Relaxed point defects in ZnAu2O4 (C2/m)

Each is one defect in a periodic cell, named by the atoms that it adds and removes. Nearby atoms may have rearranged, and its site needn't be the most stable one. Unless it was free, the lattice is the bulk crystal's, which may come from another functional.

One Au vacancy (Au19O40Zn10, charge -3), loosely relaxed in r2SCAN:
69
Lattice="7.1041 2.6454 -5.9052 -5.5437 7.9363 -0.0002 3.9833 7.9363 5.9056" pbc="T T T"
O 3.117 9.142 -5.516
Zn 4.726 5.262 -4.976
Au 8.099 5.322 -4.061
Au 2.545 7.906 -4.088
O 4.942 6.546 -3.355
O -0.578 9.237 -3.387
O 4.937 9.315 -3.368
O 4.946 4.004 -3.343
Au 6.309 7.944 -2.957
Au 0.828 10.591 -3.043
O 2.211 9.225 -2.634
O 7.676 9.331 -2.573
O 2.212 11.949 -2.606
O 2.147 3.906 -2.525
O 7.664 6.559 -2.537
O 2.143 6.672 -2.546
Au 4.584 5.276 -1.875
Au -0.915 7.969 -1.901
Au 4.596 10.559 -1.873
Zn 2.382 7.961 -0.997
Zn 2.403 13.213 -0.974
Zn 2.362 2.617 -0.915
Zn 8.227 10.591 -0.902
O -1.424 6.674 -0.464
O -1.403 9.275 -0.464
O 4.07 14.457 -0.451
O 4.088 3.963 -0.425
O -1.461 4.065 -0.433
O 4.071 6.598 -0.428
O 4.056 9.225 -0.42
O 9.504 9.15 -0.431
O 4.069 11.856 -0.412
Au 0.005 5.359 -0.01
Au 5.519 7.922 0.027
Au 0.02 10.597 -0.025
Au 5.535 13.163 0.009
O 1.471 4.063 0.447
O 1.473 6.665 0.406
O 1.486 9.295 0.415
O -3.963 9.37 0.426
O 1.47 11.923 0.423
O 7.006 14.453 0.428
O 1.452 14.556 0.419
O 6.945 9.243 0.461
O 6.965 11.845 0.458
Zn -2.686 7.93 0.896
Zn 3.178 15.904 0.909
Zn 3.138 5.306 0.969
Zn 3.159 10.56 0.99
Au 0.944 7.961 1.867
Au 6.459 10.55 1.897
Au 0.956 13.244 1.87
O 3.399 11.848 2.541
O -2.123 11.961 2.532
O 3.393 14.614 2.519
O 3.329 6.57 2.6
O -2.134 9.188 2.567
O 3.332 9.295 2.628
Au 4.762 13.23 2.948
Au 4.713 7.927 3.043
Au -0.769 10.575 2.957
O 0.596 14.515 3.339
O 0.603 9.204 3.363
O 6.118 9.283 3.382
O 0.598 11.974 3.351
Au 2.991 10.612 4.081
Au -2.556 13.198 4.058
Zn 0.817 13.257 4.973
O 2.426 9.377 5.512

One Au vacancy (Au19O40Zn10, charge -2, atomic moments summing to 0.9 μB), relaxed in r2SCAN:
69
Lattice="7.1041 2.6454 -5.9052 -5.5437 7.9363 -0.0002 3.9833 7.9363 5.9056" pbc="T T T"
O 3.118 9.152 -5.501
Zn 4.722 5.264 -4.974
Au 8.118 5.323 -4.056
Au 2.554 7.91 -4.081
O 4.942 6.551 -3.353
O -0.576 9.236 -3.38
O 4.95 9.315 -3.361
O 4.952 4.011 -3.346
Au 6.315 7.942 -2.961
Au 0.823 10.594 -3.019
O 2.131 6.68 -2.555
O 2.212 9.228 -2.633
O 7.673 9.333 -2.577
O 2.213 11.952 -2.605
O 2.151 3.907 -2.537
O 7.665 6.554 -2.548
Au 4.585 5.28 -1.874
Au -0.925 7.969 -1.896
Au 4.594 10.558 -1.868
Zn 2.384 7.964 -0.994
Zn 2.404 13.205 -0.965
Zn 2.374 2.623 -0.927
Zn 8.187 10.593 -0.917
O -1.428 6.67 -0.456
O -1.414 9.282 -0.461
O 4.088 3.967 -0.425
O -1.462 4.059 -0.431
O 4.068 6.602 -0.43
O 4.06 9.226 -0.42
O 9.503 9.153 -0.443
O 4.072 11.856 -0.41
O 4.066 14.461 -0.445
Au 0.007 5.355 -0.013
Au 5.525 7.92 0.015
Au 0.015 10.6 -0.019
Au 5.535 13.165 0.009
O 1.476 4.059 0.441
O 1.47 6.664 0.405
O 1.479 9.294 0.415
O -3.961 9.369 0.438
O 1.471 11.919 0.425
O 7.005 14.459 0.427
O 1.452 14.553 0.42
O 6.955 9.237 0.457
O 6.97 11.849 0.451
Zn -2.646 7.928 0.911
Zn 3.168 15.898 0.921
Zn 3.138 5.314 0.962
Zn 3.153 10.557 0.986
Au 0.947 7.961 1.863
Au 6.467 10.55 1.891
Au 0.955 13.24 1.87
O 3.41 11.839 2.55
O -2.123 11.966 2.545
O 3.389 14.613 2.531
O 3.328 6.568 2.601
O -2.131 9.187 2.572
O 3.33 9.293 2.627
Au 4.762 13.228 2.95
Au 4.718 7.926 3.015
Au -0.773 10.578 2.957
O 0.599 11.969 3.349
O 0.589 14.509 3.343
O 0.591 9.204 3.357
O 6.117 9.284 3.375
Au 2.986 10.609 4.076
Au -2.577 13.197 4.053
Zn 0.821 13.254 4.971
O 2.424 9.367 5.497

One interstitial O atom (Au20O41Zn10, charge -2), loosely relaxed in r2SCAN:
71
Lattice="7.1041 2.6454 -5.9052 -5.5437 7.9363 -0.0002 3.9833 7.9363 5.9056" pbc="T T T"
Au 1.559 10.587 -5.862
O 3.008 9.293 -5.333
Zn 4.746 5.299 -5.001
Au 8.086 5.277 -4.071
Au 2.488 7.932 -3.964
O 4.943 3.984 -3.438
O 4.944 6.573 -3.388
O -0.626 9.104 -3.319
O 4.953 9.298 -3.335
Au 0.757 10.533 -2.985
Au 6.329 7.918 -2.936
O 2.156 11.908 -2.655
O 2.153 3.999 -2.633
O 7.689 6.514 -2.556
O 2.018 6.657 -2.523
O 2.14 9.198 -2.498
O 7.697 9.297 -2.493
Au 4.566 5.251 -1.954
Au 4.629 10.598 -1.88
Au -1.07 7.843 -1.828
Zn 2.421 2.655 -0.991
Zn 7.947 10.608 -0.962
Zn 2.337 13.152 -0.966
Zn 2.388 7.866 -0.926
O 4.08 3.773 -0.701
O 4.046 6.641 -0.555
O 4.091 9.258 -0.454
O 4.164 11.939 -0.464
O -1.421 3.926 -0.442
O -1.474 9.169 -0.383
O -1.467 6.519 -0.336
O 9.603 9.283 -0.325
O 4.077 14.538 -0.331
Au 0.049 10.47 -0.126
Au 0.048 5.229 0.024
Au 5.531 7.92 -0.029
O 1.677 11.594 0.028
Au 5.579 13.255 -0.006
O 1.551 3.946 0.408
O 1.428 9.109 0.396
O -4.068 9.255 0.394
O 6.962 9.273 0.415
O 7.043 11.93 0.378
O 1.535 14.613 0.353
O 1.517 6.516 0.517
O 7.021 14.576 0.48
Zn 3.111 10.539 0.85
Zn -2.398 7.922 0.977
Zn 3.075 15.891 0.964
Zn 3.305 5.312 1.071
O -0.365 12.765 1.088
Au 6.477 10.628 1.829
Au 0.955 7.884 1.892
Au 1.192 13.383 1.969
O 3.337 9.309 2.453
O 3.344 11.808 2.477
O -2.097 9.225 2.553
O 3.087 14.421 2.594
O 3.338 6.617 2.721
O -2.287 11.902 2.73
Au 4.661 13.2 2.913
Au -0.747 10.66 2.968
Au 4.72 7.999 3.052
O 0.623 9.238 3.309
O 6.103 9.403 3.327
O 0.665 12.035 3.44
O 0.522 14.766 3.817
Au 2.993 10.556 3.966
Au -2.548 13.232 4.149
Zn 0.777 13.255 5.028
O 2.524 9.236 5.434

One interstitial O atom (Au20O41Zn10, charge -1, atomic moments summing to 0.9 μB), loosely relaxed in r2SCAN:
71
Lattice="7.1041 2.6454 -5.9052 -5.5437 7.9363 -0.0002 3.9833 7.9363 5.9056" pbc="T T T"
Au 1.569 10.592 -5.877
O 3.026 9.286 -5.406
Zn 4.738 5.286 -4.973
Au 8.082 5.284 -4.056
Au 2.499 7.937 -4.001
O 4.935 3.982 -3.407
O 4.935 6.57 -3.372
O -0.606 9.111 -3.326
O 4.943 9.299 -3.344
Au 0.762 10.54 -2.973
Au 6.319 7.924 -2.942
O 2.151 3.975 -2.62
O 7.68 6.527 -2.552
O 2.04 6.666 -2.557
O 2.153 11.918 -2.625
O 2.156 9.204 -2.53
O 7.685 9.311 -2.521
Au 4.559 5.259 -1.934
Au 4.622 10.59 -1.879
Au -1.03 7.85 -1.843
Zn 2.412 2.646 -0.989
Zn 2.392 7.892 -0.951
Zn 7.945 10.605 -0.967
Zn 2.38 13.173 -0.966
O 4.066 3.794 -0.664
O 4.036 6.649 -0.544
O 4.156 11.927 -0.456
O -1.421 3.932 -0.42
O -1.476 6.535 -0.369
O -1.422 9.181 -0.401
O 4.094 9.259 -0.444
O 9.609 9.294 -0.342
O 4.075 14.539 -0.336
Au 0.059 10.52 -0.092
Au 0.035 5.249 0.017
Au 5.526 7.915 -0.023
Au 5.574 13.243 0
O 1.659 11.721 0.214
O 1.53 3.97 0.425
O 1.459 9.167 0.401
O -4.055 9.262 0.398
O 6.97 9.255 0.42
O 7.035 11.916 0.389
O 1.507 14.593 0.382
O 1.489 6.554 0.478
O 7.021 14.561 0.465
Zn 3.141 10.542 0.881
Zn -2.383 7.936 0.977
Zn 3.081 15.888 0.958
Zn 3.22 5.319 1.05
O -0.452 12.746 1.122
Au 6.484 10.607 1.837
Au 0.954 7.911 1.879
Au 1.156 13.316 1.961
O 3.349 9.302 2.506
O 3.35 11.811 2.51
O -2.11 9.219 2.557
O 3.128 14.433 2.577
O 3.318 6.603 2.692
O -2.314 11.877 2.745
Au 4.681 13.2 2.914
Au 4.727 7.965 3.005
Au -0.767 10.641 2.974
O 0.627 9.243 3.311
O 6.114 9.36 3.326
O 0.663 11.994 3.436
O 0.557 14.627 3.582
Au 3.008 10.559 4.002
Au -2.557 13.231 4.14
Zn 0.819 13.227 5.022
O 2.53 9.244 5.46

One interstitial Zn atom (Au20O40Zn11, charge +2), loosely relaxed in r2SCAN:
71
Lattice="7.1041 2.6454 -5.9052 -5.5437 7.9363 -0.0002 3.9833 7.9363 5.9056" pbc="T T T"
O 2.977 9.246 -5.478
Zn 4.655 5.268 -4.977
Au 7.969 5.206 -4.077
Au 2.472 7.932 -4.02
O 4.917 4.013 -3.357
O 4.836 6.562 -3.373
O -0.624 9.208 -3.335
O 4.832 9.312 -3.344
Au 6.185 7.935 -2.979
Au 0.76 5.291 -2.941
Au 0.753 10.572 -2.945
O 7.675 6.596 -2.675
O 7.677 9.266 -2.664
O 2.158 3.929 -2.549
O 2.136 6.664 -2.532
O 2.134 9.209 -2.545
O 2.134 11.945 -2.54
Au 4.556 5.29 -1.897
Au -0.999 7.942 -1.865
Au 4.55 10.588 -1.861
Zn 2.42 13.21 -0.96
Zn 2.395 2.67 -0.943
Zn 2.397 7.929 -0.948
Zn 7.943 10.592 -0.949
O -1.55 3.961 -0.458
O 4.122 3.972 -0.41
O -1.547 6.624 -0.434
O 4.124 6.639 -0.424
O 9.618 9.247 -0.391
O -1.471 9.288 -0.423
O 4.083 9.253 -0.418
O 4.075 11.915 -0.419
O 4.087 14.549 -0.391
Au -0.121 5.286 -0.063
Au 5.579 7.972 -0.022
Au 0.025 10.576 -0.025
Au 11.066 10.568 -0.005
Au 5.536 13.222 0.014
O 1.332 3.939 0.424
O 1.347 6.611 0.441
O -4.101 9.218 0.405
O 1.47 9.274 0.413
O 7.021 9.287 0.412
O 1.486 11.897 0.418
O 6.994 11.918 0.42
O 1.496 14.568 0.397
O 6.967 14.552 0.432
Zn -2.439 7.949 0.954
Zn 3.18 10.585 0.963
Zn 3.134 15.875 0.992
Zn 4.109 5.315 1.078
Au 0.884 7.998 1.831
Au 6.503 10.601 1.872
Au 1.022 13.235 1.869
Zn 1.699 5.273 2.005
O 3.44 6.534 2.585
O -2.184 9.217 2.571
O 3.38 9.306 2.562
O 3.347 11.869 2.563
O -2.113 11.998 2.572
O 3.333 14.577 2.583
Au 4.789 7.973 2.958
Au -0.78 10.564 2.964
O 6.157 9.328 3.347
O 0.597 11.959 3.334
O 0.618 14.515 3.337
O 0.59 9.208 3.358
Au 2.991 10.577 4.024
Au -2.413 13.226 4.142
Zn 0.775 13.232 4.956
O 2.498 9.237 5.467

One interstitial Au atom (Au21O40Zn10, charge +3), loosely relaxed in r2SCAN:
71
Lattice="7.1041 2.6454 -5.9052 -5.5437 7.9363 -0.0002 3.9833 7.9363 5.9056" pbc="T T T"
Au 1.565 10.578 -5.867
O 2.999 9.234 -5.468
Zn 4.544 5.289 -5.157
Au 2.505 7.891 -4.045
O 4.967 6.595 -3.354
O 4.969 4.008 -3.346
O -0.645 9.153 -3.335
O 4.887 9.383 -3.34
Au 6.562 5.305 -3.2
Au 6.318 8.12 -2.886
Au 0.783 10.424 -2.9
O 2.191 3.899 -2.633
O 2.168 6.61 -2.573
O 7.741 6.724 -2.484
O 2.186 9.127 -2.547
O 7.717 9.424 -2.537
O 2.206 11.827 -2.495
Au -0.977 7.879 -1.868
Au 4.305 5.298 -1.808
Au 4.498 10.62 -1.847
Zn 2.44 2.582 -1.104
Zn 2.313 7.924 -0.939
Zn 7.978 10.614 -0.934
Zn 2.456 13.227 -0.792
O -1.454 3.944 -0.412
O 4.013 3.947 -0.376
O -1.482 6.553 -0.427
O 3.968 6.671 -0.39
O -1.443 9.246 -0.446
O 4.064 9.281 -0.43
O 9.629 9.264 -0.37
O 4.041 11.917 -0.382
O 4.038 14.545 -0.374
Au -0.026 5.268 0.045
Au 5.503 7.942 -0.011
Au -0.016 10.602 -0.015
Au 5.505 13.227 0.002
O 1.551 4.062 0.324
O -3.973 9.183 0.308
O 1.381 6.652 0.448
O 6.985 9.231 0.368
O 1.449 9.299 0.404
O 1.429 11.915 0.447
O 6.972 11.906 0.375
O 6.972 14.54 0.392
O 1.401 14.557 0.443
Zn -2.393 7.822 0.871
Zn 3.059 5.466 0.972
Zn 3.113 10.566 0.986
Zn 3.077 15.838 0.983
Au -3.412 10.598 1.63
Au 6.483 10.555 1.799
Au 0.948 8.014 1.868
Au 0.931 13.236 1.888
O 3.322 6.57 2.625
O -2.183 9.256 2.552
O 3.359 9.288 2.566
O 3.369 11.831 2.571
O -2.207 11.965 2.57
O 3.348 14.536 2.573
Au 4.751 13.189 2.948
Au 4.737 7.923 2.957
Au -0.718 10.62 2.992
O 6.161 9.261 3.247
O 0.657 9.287 3.354
O 0.64 11.966 3.373
O 0.574 14.501 3.362
Au 3.045 10.563 4.046
Au -2.59 13.239 4.094
Zn 0.825 13.25 4.953
O 2.526 9.236 5.495

One interstitial Au atom (Au21O40Zn10, charge +1), loosely relaxed in r2SCAN:
71
Lattice="7.1041 2.6454 -5.9052 -5.5437 7.9363 -0.0002 3.9833 7.9363 5.9056" pbc="T T T"
O 2.838 9.153 -5.604
Zn 4.711 5.289 -4.933
Au 7.991 5.333 -4.078
Au 2.438 7.884 -4.066
O 4.99 6.585 -3.363
O -0.582 9.181 -3.443
O 4.917 4.025 -3.347
O 4.91 9.262 -3.114
Au 0.761 10.585 -3.01
Au 0.792 5.278 -2.942
Au 6.372 7.936 -2.899
O 4.828 12.13 -2.843
O 2.196 3.936 -2.568
O 7.804 6.608 -2.587
O 2.168 6.658 -2.553
O 2.132 9.199 -2.617
O 7.71 9.352 -2.563
O 2.106 11.986 -2.605
Au -0.958 7.927 -1.98
Au 4.589 5.332 -1.886
Au 4.552 10.584 -1.676
Zn 2.178 2.682 -1.03
Zn 2.377 7.953 -0.964
Zn 2.452 13.25 -0.996
Zn 7.897 10.57 -0.935
O -1.385 9.483 -0.797
O -1.467 6.552 -0.552
O -1.435 3.968 -0.393
O 4.146 4.063 -0.417
O 4.064 6.645 -0.448
O 9.524 9.248 -0.434
O 4.096 14.534 -0.437
O 4.031 9.216 -0.34
O 4.062 11.905 -0.283
Au 0.113 10.712 -0.139
Au 0.019 5.306 -0.02
Au 5.519 7.938 0.01
Au 10.961 10.583 -0.033
Au 5.539 13.216 0.047
O 1.223 1.416 0.299
O 1.496 4.033 0.438
O 1.436 6.664 0.407
O 1.482 9.315 0.386
O 6.963 9.258 0.426
O 6.994 11.905 0.449
O 1.556 11.956 0.404
O 7.02 14.516 0.406
O 1.464 14.588 0.365
Zn 3.118 15.842 0.898
Zn 3.19 5.333 0.956
Zn -2.546 7.028 0.993
Zn 3.117 10.562 1.03
Au -1.901 9.307 1.125
Au 1.018 13.27 1.818
Au 0.945 7.99 1.862
Au 6.495 10.575 1.871
O 3.37 14.542 2.514
O 3.317 6.602 2.562
O 3.339 9.292 2.599
O 3.425 11.828 2.595
O -2.005 12.041 2.588
Au 4.733 7.931 2.942
Au -0.664 10.693 3.146
O 6.121 9.29 3.327
O 0.822 11.948 3.265
O 0.577 14.496 3.312
O 0.64 9.222 3.415
Au -2.534 13.254 4.036
Au 3.026 10.575 4.07
Zn 0.802 13.143 4.853
O 2.443 9.264 5.492

One interstitial Au atom (Au21O40Zn10, charge +2, atomic moments summing to 1 μB), loosely relaxed in r2SCAN:
71
Lattice="7.1041 2.6454 -5.9052 -5.5437 7.9363 -0.0002 3.9833 7.9363 5.9056" pbc="T T T"
O 2.975 9.199 -5.478
Zn 4.568 5.275 -5.16
Au 2.509 7.877 -4.04
O 4.975 4.003 -3.353
O 4.966 6.588 -3.355
O 4.88 9.376 -3.357
O -0.645 9.157 -3.339
Au 6.565 5.302 -3.191
Au 6.314 8.116 -2.898
Au 0.787 10.422 -2.907
O 2.195 3.901 -2.631
O 2.177 6.607 -2.559
O 7.734 6.724 -2.465
O 2.182 9.119 -2.547
O 7.709 9.42 -2.549
O 2.207 11.823 -2.48
Au -0.992 7.894 -1.864
Au 4.294 5.289 -1.804
Au 4.53 10.604 -1.847
Zn 2.375 2.591 -1.062
Zn 2.321 7.926 -0.929
Zn 7.987 10.599 -0.937
Zn 2.489 13.227 -0.799
O 4.005 3.945 -0.369
O -1.449 3.958 -0.423
O -1.517 6.583 -0.421
O 3.964 6.651 -0.376
O -1.451 9.265 -0.448
O 4.047 9.259 -0.429
O 9.569 9.259 -0.36
O 4.068 11.903 -0.381
O 4.066 14.541 -0.368
Au -0.03 5.305 0.011
Au 5.493 7.929 -0.007
Au -0.02 10.611 -0.014
Au 5.523 13.216 0.012
Au 5.538 18.485 0.006
O 1.537 4.11 0.265
O -3.993 9.124 0.253
O 1.371 6.681 0.434
O 6.965 9.225 0.371
O 1.447 9.312 0.407
O 1.441 11.92 0.443
O 6.99 11.893 0.377
O 6.99 14.525 0.403
O 1.411 14.558 0.435
Zn -2.432 7.863 0.873
Zn 3.033 5.423 0.982
Zn 3.115 10.567 0.973
Zn 3.079 15.843 0.976
Au -3.471 10.597 1.654
Au 6.484 10.552 1.805
Au 0.944 8.022 1.868
Au 0.942 13.242 1.885
O 3.31 6.578 2.617
O -2.13 9.251 2.596
O 3.363 9.3 2.556
O 3.376 11.84 2.558
O -2.145 11.979 2.615
O 3.349 14.545 2.578
Au 4.732 7.927 2.944
Au -0.698 10.622 3.016
Au 4.754 13.195 2.957
O 6.146 9.273 3.257
O 0.682 9.28 3.369
O 0.665 11.978 3.378
O 0.572 14.51 3.352
Au 3.049 10.573 4.037
Au -2.569 13.246 4.1
Zn 0.83 13.256 4.951
O 2.538 9.241 5.48

O in place of one Zn atom (Au20O41Zn9, charge -2), loosely relaxed in r2SCAN:
70
Lattice="7.1041 2.6454 -5.9052 -5.5437 7.9363 -0.0002 3.9833 7.9363 5.9056" pbc="T T T"
O 2.839 9.148 -5.598
Zn 4.724 5.305 -4.922
Au 2.481 7.913 -4.081
Au 8.072 5.279 -4.023
O -0.622 9.252 -3.407
O 4.925 4.019 -3.333
O 4.961 6.554 -3.294
O 4.914 9.245 -3.293
Au 0.775 10.586 -2.978
Au 0.802 5.278 -2.95
Au 6.374 7.902 -2.864
O 2.202 6.644 -2.563
O 2.137 9.191 -2.604
O 2.153 3.884 -2.504
O 7.804 6.543 -2.51
O 7.709 9.34 -2.534
O 2.155 11.939 -2.546
Au -0.939 7.936 -1.956
Au 4.569 5.276 -1.844
Au 4.569 10.642 -1.805
Zn 2.376 7.94 -0.969
Zn 7.901 10.61 -0.952
Zn 2.423 2.528 -0.896
Zn 2.411 13.202 -0.929
O -1.402 6.448 -0.748
O -1.434 9.295 -0.556
O -1.428 3.933 -0.377
O 4.069 3.96 -0.4
O 4.063 6.603 -0.408
O 4.026 9.235 -0.393
O 9.563 9.272 -0.434
O 4.111 14.577 -0.412
O 4.03 11.977 -0.317
Au 0.023 5.27 -0.054
Au 5.508 7.936 0.016
Au -0.016 10.574 -0.03
Au 11.026 10.583 -0.001
Au 5.544 13.246 0.031
O 1.44 6.627 0.39
O -4.226 9.327 0.361
O 1.434 9.255 0.389
O 6.961 9.267 0.425
O 7.047 14.516 0.423
O 1.46 14.564 0.399
O 1.495 3.998 0.494
O 1.46 11.883 0.455
O 6.986 11.911 0.455
Zn 3.13 15.89 0.92
Zn 3.113 5.281 0.96
Zn 3.103 10.574 0.974
O -1.802 7.151 1.421
Au 0.915 7.945 1.851
Au 6.48 10.58 1.89
Au 0.972 13.247 1.866
O 3.335 6.577 2.542
O 3.434 14.599 2.477
O 3.326 9.312 2.564
O 3.391 11.849 2.58
O -2.122 11.983 2.579
O -2.103 9.256 2.661
Au 4.72 7.945 2.932
Au -0.757 10.615 3.006
O 0.618 9.227 3.349
O 6.115 9.289 3.331
O 0.588 14.551 3.295
O 0.647 12.008 3.366
Au -2.527 13.249 4.037
Au 3.005 10.579 4.056
Zn 0.861 13.319 4.955
O 2.467 9.266 5.498

O in place of one Zn atom (Au20O41Zn9, charge -1, atomic moments summing to 0.9 μB), loosely relaxed in r2SCAN:
70
Lattice="7.1041 2.6454 -5.9052 -5.5437 7.9363 -0.0002 3.9833 7.9363 5.9056" pbc="T T T"
O 2.866 9.146 -5.575
Zn 4.722 5.289 -4.937
Au 2.471 7.901 -4.076
Au 8.05 5.286 -4.043
O -0.625 9.221 -3.358
O 4.94 9.323 -3.377
O 4.931 4.022 -3.337
O 4.947 6.578 -3.323
O 4.924 11.949 -3.217
Au 0.766 10.578 -2.96
Au 0.791 5.27 -2.943
Au 6.371 7.922 -2.941
O 2.186 6.637 -2.559
O 2.145 9.19 -2.603
O 7.714 9.329 -2.56
O 2.145 11.947 -2.562
O 2.158 3.883 -2.522
O 7.753 6.558 -2.53
Au 4.576 5.292 -1.858
Au -0.961 7.93 -1.886
Au 4.528 10.619 -1.833
Zn 2.361 7.925 -0.976
Zn 7.944 10.585 -0.951
Zn 2.418 2.542 -0.909
Zn 2.393 13.214 -0.946
O -1.441 6.478 -0.599
O -1.437 9.315 -0.51
O -1.434 3.931 -0.39
O 4.086 3.977 -0.413
O 4.07 6.615 -0.419
O 4.032 9.232 -0.425
O 9.58 9.247 -0.417
O 4.064 11.904 -0.376
O 4.091 14.532 -0.414
Au 0.018 5.266 -0.038
Au 5.52 7.939 -0.001
Au -0.003 10.592 -0.027
Au 11.042 10.57 0.008
Au 5.546 13.211 0.018
O 1.451 6.619 0.394
O -4.219 9.324 0.364
O 1.452 9.268 0.392
O 6.975 9.261 0.415
O 1.48 11.901 0.438
O 6.999 11.895 0.44
O 7.019 14.502 0.424
O 1.456 14.57 0.407
O 1.495 3.991 0.469
Zn 3.13 5.278 0.959
Zn 3.098 10.56 0.979
Zn 3.141 15.872 0.951
O -1.761 7.488 1.466
Au 0.959 7.948 1.851
Au 6.485 10.571 1.881
Au 0.968 13.242 1.862
O 3.398 14.585 2.539
O 3.342 6.562 2.561
O 3.339 9.295 2.567
O 3.389 11.838 2.574
O -2.125 11.971 2.578
Au 4.732 7.93 2.939
Au -0.756 10.604 3.004
O 6.124 9.281 3.329
O 0.593 14.528 3.31
O 0.613 9.211 3.356
O 0.644 11.981 3.35
Au -2.528 13.225 4.047
Au 3.011 10.568 4.052
Zn 0.834 13.296 4.951
O 2.484 9.249 5.494

O in place of one Au atom (Au19O41Zn10, charge -1), loosely relaxed in r2SCAN:
70
Lattice="7.1041 2.6454 -5.9052 -5.5437 7.9363 -0.0002 3.9833 7.9363 5.9056" pbc="T T T"
O 2.997 9.27 -5.502
Zn 4.681 5.318 -4.953
Au 8.032 5.302 -4.024
Au 2.515 7.94 -4.035
O 4.931 4.032 -3.38
O -0.619 9.199 -3.358
O 4.948 6.606 -3.315
O 4.98 9.424 -3.334
Au 0.766 10.582 -2.975
Au 0.781 5.292 -2.942
Au 6.349 7.975 -2.91
O 2.168 3.923 -2.566
O 2.152 9.224 -2.583
O 7.772 9.301 -2.552
O 2.146 11.947 -2.579
O 7.679 6.551 -2.525
O 2.16 6.684 -2.543
O 4.97 10.565 -2.417
Au 4.59 5.277 -1.872
Au -0.975 7.928 -1.878
Zn 2.378 2.662 -0.961
Zn 2.483 8.007 -0.946
Zn 7.887 10.573 -0.944
Zn 2.458 13.137 -0.917
O 4.055 3.935 -0.443
O -1.464 3.978 -0.432
O 4.103 6.536 -0.395
O -1.482 6.593 -0.434
O -1.506 9.249 -0.434
O 9.608 9.281 -0.445
O 4.108 14.612 -0.39
O 4.021 9.102 -0.308
O 4.006 12.041 -0.302
Au -0.005 5.298 0.002
Au 5.519 7.88 0.031
Au -0.031 10.556 0.01
Au 11.05 10.596 -0.005
Au 5.512 13.25 0.029
O 1.455 3.987 0.438
O 1.467 6.604 0.414
O 6.97 9.229 0.431
O -4.119 9.276 0.421
O 1.424 9.253 0.414
O 1.412 11.863 0.419
O 6.956 11.897 0.419
O 1.494 14.514 0.422
O 7.04 14.547 0.425
Zn -2.506 7.926 0.827
Zn 3.37 10.564 0.85
Zn 3.145 5.259 0.959
Zn 3.108 15.854 0.95
Au 0.988 7.928 1.86
Au 6.48 10.57 1.865
Au 0.954 13.192 1.856
O 3.399 6.533 2.539
O -2.14 9.059 2.566
O 3.395 9.309 2.554
O 3.403 11.835 2.555
O -2.181 11.89 2.59
O 3.374 14.585 2.568
Au 4.762 7.921 2.953
Au -0.779 10.513 2.977
O 0.644 9.192 3.347
O 0.56 11.926 3.342
O 0.609 14.478 3.34
O 6.132 9.303 3.357
Au 3.023 10.576 4.028
Au -2.508 13.224 4.04
Zn 0.815 13.199 4.938
O 2.488 9.261 5.486

O in place of one Au atom (Au19O41Zn10, charge -3), loosely relaxed in r2SCAN:
70
Lattice="7.1041 2.6454 -5.9052 -5.5437 7.9363 -0.0002 3.9833 7.9363 5.9056" pbc="T T T"
O 3.062 9.283 -5.445
Zn 4.684 5.302 -4.981
Au 8.101 5.27 -4.025
Au 2.538 7.927 -4.028
O 4.945 3.999 -3.406
O 4.956 6.558 -3.355
O -0.604 9.188 -3.398
O 4.963 9.297 -3.199
Au 0.784 10.562 -2.987
Au 0.778 5.284 -2.938
Au 6.38 7.901 -2.94
O 2.17 3.924 -2.551
O 2.156 9.202 -2.564
O 7.775 9.283 -2.581
O 2.174 11.91 -2.584
O 7.762 6.501 -2.515
O 2.158 6.666 -2.538
O 5.02 10.189 -2.191
Au 4.606 5.251 -1.9
Au -0.974 7.929 -1.896
Zn 7.814 10.562 -0.984
Zn 2.389 2.652 -0.94
Zn 2.436 7.986 -0.927
Zn 2.482 13.132 -0.939
O 4.062 3.948 -0.464
O -1.484 9.281 -0.506
O -1.482 3.989 -0.415
O 4.11 6.518 -0.434
O -1.483 6.643 -0.393
O 9.543 9.266 -0.445
O 4.129 14.61 -0.414
O 4.006 12.034 -0.277
O 3.934 9.031 -0.158
Au 0 5.303 0.016
Au 5.505 7.871 0.042
Au -0.032 10.577 -0.007
Au 11.041 10.585 -0.007
Au 5.518 13.247 0.018
O 1.485 3.974 0.435
O 1.488 6.62 0.417
O 6.943 9.231 0.442
O -4.093 9.272 0.39
O 1.4 9.272 0.415
O 1.423 11.877 0.441
O 6.948 11.887 0.418
O 1.504 14.52 0.396
O 7.044 14.545 0.418
Zn 3.13 5.293 0.935
Zn 3.319 10.586 0.865
Zn 3.114 15.847 0.924
Zn -2.43 8.004 0.956
Au 0.96 7.941 1.856
Au 6.47 10.575 1.871
Au 0.968 13.221 1.872
O -2.141 9.328 2.309
O 3.373 6.589 2.538
O -2.147 12.001 2.531
O 3.371 14.563 2.547
O 3.354 9.317 2.586
O 3.393 11.839 2.573
Au -0.794 10.595 2.881
Au 4.746 7.949 2.962
O 0.563 9.215 3.315
O 0.609 14.521 3.34
O 6.125 9.315 3.363
O 0.58 11.98 3.381
Au 2.986 10.587 4.045
Au -2.52 13.257 4.026
Zn 0.836 13.243 4.966
O 2.425 9.266 5.467
